Relaxed structures: bilayer Bi4Te3Se3

The layers stand free in vacuum.

One layer alone (4 Bi, 3 Se and 3 Te atoms), relaxed in r2SCAN+rVV10:
10
Lattice="4.2546 0 0 0 7.3666 0 0 0 32.4" pbc="T T F"
Te 2.127 3.677 17.665
Se 0 7.35 17.936
Bi 2.127 1.184 19.443
Bi 0 4.931 19.421
Se 0 2.438 21.3
Se 2.127 6.128 21.331
Bi 2.127 3.666 23.189
Bi 0 7.357 23.191
Te 2.127 1.216 24.969
Te 0 4.894 24.961
